Relaxed structures from a DFT study of an O vacancy near the interface of orthorhombic Hf0.5Zr0.5O2(100) on amorphous SiO2

They can include metastable forms and reference structures, such as a clean host or a free molecule. Learned potentials proposed many of the starting structures, and made any amorphous part.

A periodic cell (Hf50O347Si74Zr50), relaxed in HSE06:
521
Lattice="11.3553 11.343 0 -11.2586 11.343 0 0 0 25.8547" pbc="T T T"
O -1.614 7.977 0.02
O -1.563 19.325 0.027
O -0.104 10.25 0.055
O -0.049 21.591 0.06
O 2.886 5.994 0.168
O -6.344 7.644 0.241
O 4.958 7.644 0.245
O -4.509 12.407 0.183
O 6.796 12.402 0.187
O 2.938 17.34 0.16
O 0.351 6.778 0.324
O -4.032 8.845 0.26
O 7.272 8.843 0.26
O -1.941 13.232 0.29
O 9.365 13.225 0.285
O 0.404 18.125 0.323
O -8.848 10.921 0.384
O 2.452 10.916 0.378
O -6.351 15.478 0.412
O 4.954 15.476 0.415
Zr -2.189 4.12 0.962
Hf 1.098 4.971 0.963
Zr -8.844 13.173 0.964
Zr 2.462 13.171 0.962
Zr -2.139 15.468 0.96
Hf 1.15 16.317 0.961
Hf -7.741 9.292 1.065
Hf 3.56 9.29 1.065
Zr -0.011 8.589 1.207
Zr 0.04 19.932 1.215
Zr 4.651 5.836 1.309
Zr -4.47 10.687 1.288
Zr 6.836 10.683 1.293
Zr 4.7 17.18 1.307
Hf -3.077 7.394 1.408
Hf -0.795 11.944 1.443
Hf 10.512 11.944 1.445
Hf -5.342 14.125 1.371
Hf 5.964 14.123 1.374
Hf -3.028 18.739 1.41
O -2.514 10.749 1.755
O 8.793 10.748 1.758
O -7.015 12.962 1.792
O 4.291 12.959 1.791
O -0.344 15.058 1.85
O -0.395 3.709 1.852
O -4.714 6.204 1.879
O 1.86 8.457 1.892
O -4.665 17.55 1.879
O 1.914 19.803 1.893
O 2.017 3.406 2.449
O -5.988 10.091 2.409
O 5.318 10.091 2.414
O -3.569 14.672 2.437
O 2.066 14.748 2.449
O 7.738 14.669 2.44
O 0.931 1.092 2.464
O 0.979 12.435 2.462
O -2.418 5.611 2.596
O -1.401 7.93 2.565
O -2.369 16.956 2.594
O -1.354 19.275 2.571
O 3.203 5.587 2.663
O -7.15 7.918 2.666
O 4.153 7.921 2.671
O -0.277 10.23 2.696
O 3.249 16.93 2.659
O -0.228 21.575 2.699
O -4.783 12.368 2.753
O 6.523 12.367 2.758
O 0.707 6.153 2.938
O 0.756 17.502 2.938
O -3.819 8.699 2.958
O 7.486 8.702 2.961
O -8.291 10.751 3.036
O 3.015 10.751 3.033
O -5.964 15.397 3.004
O 5.343 15.394 3.007
O -1.513 1.631 3.109
O -1.464 12.976 3.107
Zr 0.257 2.851 3.624
Zr 2.421 7.328 3.623
Zr -6.666 11.855 3.621
Zr 4.639 11.853 3.622
Zr 0.306 14.194 3.622
Zr 2.473 18.673 3.623
Zr -4.246 5.119 3.661
Zr -2.039 9.697 3.728
Zr 9.268 9.699 3.732
Zr -4.199 16.465 3.659
Hf 3.432 4.083 4.025
Hf -0.999 6.302 4.024
Hf -5.653 8.596 3.967
Hf 5.651 8.596 3.972
Hf -10.048 10.886 3.99
Hf 1.258 10.885 3.989
Hf -3.307 13.16 4.025
Hf 8 13.16 4.03
Hf 3.479 15.425 4.024
Hf -0.949 17.647 4.024
O -0.952 4.25 4.531
O -5.466 6.542 4.479
O 5.841 6.544 4.479
O 1.265 8.802 4.509
O -3.193 11.111 4.533
O 8.113 11.111 4.539
O -7.74 13.341 4.472
O 3.567 13.34 4.473
O -0.905 15.595 4.527
O 1.312 20.145 4.51
O 0.518 1.288 5.031
O -6.234 10.348 5.029
O 5.072 10.351 5.036
O 0.566 12.63 5.029
O 2.762 5.822 5.121
O -1.728 8.098 5.054
O -3.953 14.909 5.061
O 7.354 14.909 5.065
O 2.811 17.164 5.122
O -1.679 19.443 5.06
O 1.689 3.556 5.237
O -2.824 5.829 5.229
O 1.737 14.897 5.237
O -2.777 17.174 5.226
O -7.348 8.083 5.269
O 3.959 8.085 5.277
O -0.583 10.382 5.275
O -5.052 12.641 5.349
O -0.534 21.727 5.279
O 6.255 12.642 5.353
O 0.2 6.544 5.714
O -4.327 8.832 5.661
O 6.98 8.835 5.668
O -8.82 11.101 5.715
O 2.485 11.1 5.717
O -6.56 15.617 5.713
O 4.744 15.615 5.715
O 0.247 17.886 5.716
O -2.075 13.382 5.752
O 9.234 13.382 5.756
Zr -2.192 4.09 6.308
Zr 4.576 6.35 6.292
Zr 0.082 8.637 6.272
Zr -4.444 10.891 6.291
Zr 6.861 10.894 6.294
Zr -8.945 13.149 6.289
Zr 2.362 13.147 6.288
Zr -2.146 15.433 6.302
Zr 4.63 17.693 6.287
Zr 0.131 19.98 6.275
Hf -3.18 7.435 6.594
Hf -7.652 9.687 6.614
Hf 3.651 9.686 6.623
Hf -0.896 11.983 6.611
Hf 10.42 11.986 6.616
Hf -3.131 18.779 6.594
Hf 1.369 5.145 6.661
Hf -5.395 14.23 6.666
Hf 5.91 14.232 6.67
Hf 1.418 16.487 6.66
O -4.875 6.25 7.114
O 1.921 8.586 7.144
O -4.829 17.604 7.116
O 1.975 19.924 7.138
O -0.358 4.005 7.182
O -2.629 10.86 7.181
O 8.681 10.863 7.187
O -7.122 13.112 7.197
O 4.184 13.108 7.199
O -0.31 15.346 7.173
O 0.83 1.147 7.594
O -1.408 7.97 7.633
O 0.873 12.491 7.591
O -1.361 19.314 7.642
O 3.145 5.678 7.686
O -5.899 10.252 7.651
O 5.409 10.251 7.662
O -3.628 14.795 7.718
O 7.678 14.794 7.722
O 3.198 17.018 7.692
O -0.278 10.233 7.828
O -2.481 17.049 7.844
O -0.221 21.575 7.83
O 1.99 3.409 7.939
O -2.525 5.709 7.853
O -7.033 7.996 7.87
O 4.265 7.999 7.883
O 2.037 14.753 7.944
O -4.736 12.522 7.991
O 6.57 12.52 7.993
O 0.764 6.295 8.34
O -3.789 8.594 8.309
O 7.526 8.596 8.319
O 0.812 17.632 8.339
O -1.529 1.789 8.424
O -8.232 10.839 8.369
O 3.071 10.848 8.373
O -1.483 13.126 8.417
O -6.005 15.329 8.415
O 5.297 15.323 8.422
Zr -4.358 5.235 8.915
Zr 2.49 7.444 8.897
Zr -2.079 9.747 8.894
Zr 9.231 9.756 8.887
Zr 0.226 14.246 8.948
Zr -4.311 16.58 8.912
Zr 2.555 18.79 8.883
Zr 0.185 2.905 8.958
Zr -6.51 11.993 8.963
Zr 4.794 11.998 8.967
Hf -10.079 10.837 9.148
Hf 1.213 10.849 9.132
Hf -1.087 6.454 9.191
Hf -1.042 17.781 9.181
Hf 3.435 4.037 9.345
Hf -5.596 8.722 9.286
Hf 5.714 8.723 9.284
Hf -3.321 13.286 9.354
Hf 7.985 13.284 9.357
Hf 3.478 15.395 9.354
O -5.592 6.63 9.684
O 5.715 6.636 9.684
O 1.217 8.803 9.653
O 1.269 20.127 9.657
O -0.932 15.72 9.83
O -0.949 4.403 9.857
O -2.988 11.301 9.983
O 8.321 11.3 9.981
O -7.71 13.321 9.997
O 3.587 13.322 10.003
O 0.654 1.233 10.096
O 0.688 12.583 10.099
O 2.757 5.82 10.241
O -1.711 8.174 10.205
O -6.128 10.485 10.245
O -1.65 19.52 10.23
O 5.142 10.479 10.262
O 2.789 17.186 10.255
O -2.875 5.987 10.406
O -0.579 10.394 10.372
O -3.944 15.068 10.407
O 7.362 15.067 10.41
O -2.835 17.335 10.398
O -0.533 21.74 10.365
O -7.407 8.218 10.547
O 3.891 8.209 10.545
O 1.62 3.555 10.623
O -5.05 12.813 10.64
O 6.251 12.809 10.639
O 1.664 14.902 10.637
O -4.27 8.984 10.93
O 7.028 8.985 10.934
O 0.075 6.651 11.018
O -6.578 15.657 11.046
O 4.72 15.67 11.049
O 0.066 17.921 11.01
O -2.132 2.24 11.139
O 2.216 10.84 11.116
O -9.032 10.863 11.118
O -2.09 13.577 11.145
Zr 4.466 6.407 11.441
Zr 4.515 17.769 11.446
Zr 0.181 20.031 11.447
Zr -2.258 4.3 11.5
Zr 0.216 8.741 11.477
Zr -9.08 12.912 11.513
Zr 2.214 12.918 11.515
Zr -2.211 15.643 11.494
Zr -4.56 10.981 11.686
Zr 6.728 10.98 11.701
Hf -1.276 11.772 11.666
Hf 10.022 11.772 11.664
Hf 1.244 5.303 11.831
Hf -3.051 7.589 11.818
Hf -3.022 18.924 11.828
Hf 1.283 16.63 11.854
O -4.911 6.415 12.145
O 6.395 6.398 12.145
Hf -5.345 14.404 12.113
Hf 5.954 14.409 12.115
Hf 3.35 9.51 12.192
Hf -7.954 9.525 12.316
O 1.868 19.61 12.291
O -0.434 4.028 12.521
O -0.394 15.36 12.522
O 0.265 1.508 12.588
O -2.844 11.136 12.601
O 8.445 11.159 12.601
O 0.314 12.854 12.601
O 3.024 5.809 12.829
O -1.399 8.226 12.849
O 3.057 17.189 12.829
O -1.369 19.553 12.879
O -0.305 21.699 12.943
O -2.518 5.837 12.989
O -0.317 10.363 12.959
O 3.499 12.347 12.957
O -7.79 12.351 12.966
O -2.476 17.175 12.986
O -6.138 10.415 13.081
O 5.164 10.405 13.089
O -5.172 12.628 13.141
O 6.107 12.634 13.141
O -6.678 7.772 13.173
O 4.615 7.753 13.15
O -3.8 15.182 13.225
O 7.501 15.19 13.226
O 1.894 3.285 13.265
O 1.934 14.64 13.281
Si 0.28 2.89 13.401
Si 0.322 14.235 13.418
O -4.002 8.329 13.511
O 7.284 8.316 13.514
Si -5.183 7.282 13.555
Si 6.105 7.265 13.553
O -6.726 14.772 13.573
O 4.572 14.783 13.57
O 0.816 5.913 13.744
Si -6.468 11.869 13.782
Si 4.817 11.856 13.777
O 0.854 17.217 13.772
Si -0.973 9.297 14.008
O 2.657 9.808 14.044
Si -0.93 20.646 14.019
Si -3.49 5.192 14.139
Si -3.445 16.53 14.138
O -8.599 9.883 14.181
Si 2.292 6.128 14.313
Si 2.328 17.495 14.32
Si 3.161 3.51 14.377
Si 3.21 14.877 14.386
O -4.807 6.069 14.605
O -4.771 17.397 14.603
O 0.31 8.683 14.762
O 0.35 20.094 14.816
O -0.266 2.687 14.857
O -0.239 14.028 14.869
Si 1.876 8.917 15.115
O -2.084 9.608 15.137
O 9.195 9.609 15.132
O 2.877 4.885 15.169
O 2.558 7.444 15.182
O 2.946 16.259 15.17
O 2.576 18.811 15.195
Si 1.919 20.297 15.183
O -6.501 12.023 15.408
O 4.775 12.014 15.404
O -2.62 5.005 15.484
O -8.402 13.696 15.471
O 2.909 13.726 15.487
O -2.572 16.354 15.481
O -10.908 11.645 15.985
O 0.4 11.651 15.985
Si -0.245 1.78 16.191
Si -0.218 13.117 16.202
Si -7.167 13.175 16.367
Si 4.145 13.181 16.369
O -1.783 7.357 16.458
O -6.219 14.498 16.537
O 5.12 14.483 16.538
O -1.745 18.709 16.459
Si -2.066 8.947 16.632
O 1.811 9.572 16.614
O -1.768 12.918 16.607
O 9.558 12.942 16.595
Si -2.053 20.297 16.629
Si -1.903 5.773 16.729
Si -1.864 17.124 16.728
O 1.824 20.91 16.7
O -0.509 5.016 17.054
Si 0.584 10.493 17.126
O -0.474 16.362 17.062
Si 0.585 21.848 17.152
O 0.546 2.646 17.302
O 0.565 13.98 17.319
O -3.784 14.415 17.319
O -3.482 9.161 17.441
O 7.783 9.152 17.431
O -0.808 9.669 17.376
O 7.545 14.404 17.354
O -0.816 21.037 17.391
Si -5.242 14.925 17.75
Si 6.084 14.916 17.761
O -7.596 12.739 17.873
O 3.716 12.747 17.875
Si -2.584 13.513 17.863
Si 8.76 13.508 17.873
Si -0.219 3.816 18.118
O -2.683 5.568 18.111
Si -0.2 15.159 18.126
O -5.186 16.499 18.148
O -2.653 16.92 18.105
O 6.138 16.494 18.151
O -10.478 11.341 18.511
O 0.929 11.284 18.497
O -1.56 3.095 18.71
O -3.207 12.294 18.704
O 8.178 12.264 18.703
O -1.55 14.444 18.703
Si -4.205 8.918 18.903
Si 7.071 8.915 18.898
Si -3.978 5.807 19.007
O -5.72 14.092 19.046
Si -3.946 17.152 19.003
O 5.594 14.09 19.056
O -5.818 9.064 19.191
O 5.459 9.063 19.194
O 0.667 4.333 19.335
O -3.987 7.379 19.292
O 7.293 7.379 19.295
Si -7.023 13.188 19.341
Si 4.289 13.188 19.345
O 0.683 15.666 19.349
O 1.281 6.894 19.699
O 1.334 18.223 19.689
O 7.791 9.947 19.911
O -3.489 9.955 19.917
Si 0.337 10.934 19.962
O -1.214 11.261 20.02
Si -2.792 11.406 19.984
Si 8.51 11.384 20.009
O 0.64 20.698 20.04
Si 0.372 22.27 19.99
O 0.546 9.357 20.09
O -6.569 11.873 20.134
O 4.741 11.873 20.138
O 10.077 11.196 20.166
O -3.856 5.06 20.426
Si 1.167 5.428 20.377
O -8.201 8.692 20.407
O 3.082 8.717 20.421
O -7.976 13.996 20.389
O 3.336 13.996 20.393
O -3.813 16.401 20.418
Si 1.201 16.765 20.38
Si 1.548 8.225 20.584
Si -6.599 8.786 20.609
Si 4.687 8.792 20.617
Si 1.615 19.558 20.564
O 2.636 5.087 20.918
O 2.667 16.418 20.923
O 1.032 11.759 21.145
O -10.242 11.741 21.152
O -6.183 15.674 21.24
O 5.117 15.694 21.236
O -3.214 12.208 21.296
O 8.026 12.209 21.284
Si 3.558 3.889 21.436
O -6.086 7.446 21.362
O 5.195 7.447 21.367
Si 3.605 15.234 21.438
O 0.196 5.512 21.674
O -6.245 9.936 21.697
O 5.055 9.938 21.705
Si -6.567 11.505 21.714
Si 4.725 11.506 21.719
Si -4.676 15.946 21.701
Si 6.625 15.951 21.703
O 0.232 16.868 21.677
O 1.071 7.931 22.107
O 1.12 19.285 22.086
O -4.017 14.589 22.252
O 7.269 14.59 22.259
O -7.98 11.769 22.393
O 3.301 11.762 22.376
Si -3.995 12.995 22.433
Si 7.28 12.996 22.44
O -5.487 12.389 22.522
O 5.786 12.398 22.546
Si -9.556 11.972 22.58
Si 1.729 11.98 22.571
O -4.797 5.761 22.841
Si 0.462 6.611 22.843
O -4.752 17.105 22.833
Si 0.51 17.972 22.837
Si -5.823 7.016 22.903
Si 5.475 7.012 22.904
O 3.337 3.653 23.029
O 3.391 14.993 23.031
O 1.38 2.101 23.17
O 1.422 13.453 23.166
O 4.105 6.665 23.669
O -0.895 6.756 23.698
O -10.06 10.897 23.693
O 1.228 10.905 23.686
O 4.157 18.02 23.661
O -0.843 18.118 23.7
O -5.119 8.211 23.762
O 6.18 8.207 23.764
O -3.17 12.743 23.804
O 8.122 12.739 23.801
O 1.629 6.21 23.867
O 1.68 17.571 23.858
Si 2.487 2.834 24.144
Si 2.534 14.176 24.142
Si 2.842 6.933 24.678
Si 2.895 18.284 24.673
O -7.96 13.076 24.981
O 3.34 13.069 24.977
O 2.683 8.461 25.173
O 2.738 19.81 25.174
Si -1.107 6.437 25.288
Si -5.413 8.672 25.265
Si 5.89 8.67 25.266
Si -10.157 11.085 25.279
Si 1.143 11.087 25.273
Si -3.322 13.248 25.303
Si 7.981 13.242 25.303
Si -1.055 17.787 25.288
O 1.859 3.569 25.502
O -0.619 4.795 25.547
O 1.91 14.913 25.502
O -0.568 16.145 25.544
O -6.083 10.095 25.648
O 5.22 10.094 25.651
O -3.809 14.747 25.661
O 7.495 14.742 25.664
O 0.594 1.206 25.796
O -2.656 5.892 25.838
O 0.64 12.551 25.795
O -2.604 17.24 25.836
